Relaxed structures from a DFT study of SiHCl2 adsorbed on Si-terminated HfSi(210) (axes b < c < a)

They can include metastable forms and reference structures, such as a clean host or a free molecule. Learned potentials proposed many of the starting structures, and made any amorphous part.

A slab (Cl2HHf24Si25), relaxed in rev-vdW-DF2 with the first 20 atoms held:
52
Lattice="11.48 0 0 -4.7718 9.3161 0 0 0 22.5" pbc="T T F"
Si 0.788 1.233 6
Si 4.815 4.577 6
Si -1.598 5.891 6
Si 2.429 9.235 6
Hf 9.566 1.217 6.156
Hf 3.223 2.393 6.156
Hf 7.18 5.875 6.156
Hf 0.837 7.051 6.156
Hf 6.514 2.595 6.669
Hf 0.172 3.771 6.669
Hf 4.129 7.253 6.669
Hf -2.214 8.428 6.669
Si 4.923 0.411 6.825
Si 8.95 3.754 6.825
Si 2.537 5.069 6.825
Si 6.564 8.412 6.825
Si 2.329 3.303 8.543
Si 7.395 4.618 8.543
Si -0.057 7.961 8.543
Si 5.009 9.276 8.543
Hf -1.648 5.775 8.75
Hf 2.307 9.285 8.741
Hf 0.735 1.112 8.758
Hf 4.69 4.612 8.766
Hf 4.036 1.348 9.247
Hf 9.177 2.489 9.249
Hf 1.642 5.994 9.213
Hf 6.799 7.134 9.24
Si 0.071 3.764 9.345
Si -2.313 8.428 9.346
Si 6.46 2.528 9.418
Si 4.079 7.177 9.389
Hf 2.242 3.371 11.178
Hf 7.372 4.563 11.193
Hf -0.162 8.015 11.168
Si 2.525 7.963 11.196
Hf 4.976 9.197 11.199
Si -2.526 6.755 11.329
Si -0.141 2.103 11.354
Si 4.957 3.346 11.385
Hf 1.589 0.106 11.624
Hf -0.799 4.765 11.611
Hf 6.772 1.206 11.816
Hf 4.343 5.949 11.793
Si 9.059 2.614 12.025
Si 1.564 5.889 12.015
Si 6.701 7.216 12.03
Si 3.97 1.224 12.058
Si 4.362 8.93 13.73
Cl 7.031 0.38 14.289
Cl 4.047 6.752 14.344
H 9.717 0.045 15.049

A slab (Cl2HHf24Si25), relaxed in rev-vdW-DF2 with the first 20 atoms held:
52
Lattice="11.48 0 0 -4.7718 9.3161 0 0 0 22.5" pbc="T T F"
Si 0.788 1.233 6
Si 4.815 4.577 6
Si -1.598 5.891 6
Si 2.429 9.235 6
Hf 9.566 1.217 6.156
Hf 3.223 2.393 6.156
Hf 7.18 5.875 6.156
Hf 0.837 7.051 6.156
Hf 6.514 2.595 6.669
Hf 0.172 3.771 6.669
Hf 4.129 7.253 6.669
Hf -2.214 8.428 6.669
Si 4.923 0.411 6.825
Si 8.95 3.754 6.825
Si 2.537 5.069 6.825
Si 6.564 8.412 6.825
Si 2.329 3.303 8.543
Si 7.395 4.618 8.543
Si -0.057 7.961 8.543
Si 5.009 9.276 8.543
Hf 4.692 4.609 8.748
Hf -1.63 5.761 8.737
Hf 2.302 9.268 8.748
Hf 0.731 1.118 8.773
Hf 4.026 1.35 9.236
Hf 1.648 5.993 9.236
Hf 6.787 7.149 9.223
Hf 9.187 2.487 9.255
Si 6.452 2.519 9.353
Si 0.081 3.773 9.42
Si 4.065 7.179 9.353
Si -2.312 8.439 9.37
Si -2.58 6.704 11.15
Hf 2.263 3.323 11.197
Hf 7.368 4.502 11.176
Hf -0.139 7.99 11.179
Hf 5.009 9.171 11.187
Si 4.963 3.321 11.343
Si 2.585 7.97 11.349
Si -0.127 2.071 11.388
Hf 6.747 1.232 11.625
Hf 4.359 5.887 11.615
Hf 1.626 0.025 11.765
Hf -0.831 4.8 11.833
Si 4.012 1.22 12.044
Si 1.654 5.832 12.026
Si 6.66 7.154 12.038
Si 9.051 2.51 12.064
Si -1.146 7.894 13.572
H -2.676 8.409 13.644
Cl -1.549 5.688 14.224
Cl -0.535 8.616 15.443

A slab (Cl2HHf24Si25), relaxed in rev-vdW-DF2 with the first 20 atoms held:
52
Lattice="11.48 0 0 -4.7718 9.3161 0 0 0 22.5" pbc="T T F"
Si 0.788 1.233 6
Si 4.815 4.577 6
Si -1.598 5.891 6
Si 2.429 9.235 6
Hf 9.566 1.217 6.156
Hf 3.223 2.393 6.156
Hf 7.18 5.875 6.156
Hf 0.837 7.051 6.156
Hf 6.514 2.595 6.669
Hf 0.172 3.771 6.669
Hf 4.129 7.253 6.669
Hf -2.214 8.428 6.669
Si 4.923 0.411 6.825
Si 8.95 3.754 6.825
Si 2.537 5.069 6.825
Si 6.564 8.412 6.825
Si 2.329 3.303 8.543
Si 7.395 4.618 8.543
Si -0.057 7.961 8.543
Si 5.009 9.276 8.543
Hf 2.307 9.287 8.742
Hf 0.734 1.114 8.761
Hf 4.689 4.611 8.766
Hf -1.647 5.775 8.751
Hf 4.035 1.349 9.249
Hf 9.179 2.491 9.246
Hf 1.641 5.991 9.209
Hf 6.803 7.13 9.234
Si 0.071 3.763 9.348
Si -2.312 8.431 9.35
Si 6.462 2.529 9.408
Si 4.083 7.172 9.391
Hf 2.244 3.372 11.181
Hf 7.372 4.567 11.192
Hf -0.155 8.016 11.175
Si 2.529 7.964 11.174
Hf 4.992 9.207 11.177
Si -2.529 6.758 11.333
Si -0.14 2.105 11.368
Si 4.96 3.35 11.385
Hf 1.598 0.111 11.634
Hf -0.802 4.768 11.614
Hf 6.79 1.195 11.775
Hf 4.33 5.962 11.817
Si 9.047 2.621 12.033
Si 1.556 5.885 12.001
Si 6.696 7.224 12.032
Si 3.991 1.223 12.073
Si 4.005 9.15 13.588
H 7.218 0.248 13.671
Cl 3.838 6.925 14.275
Cl 9.349 0.653 15.428
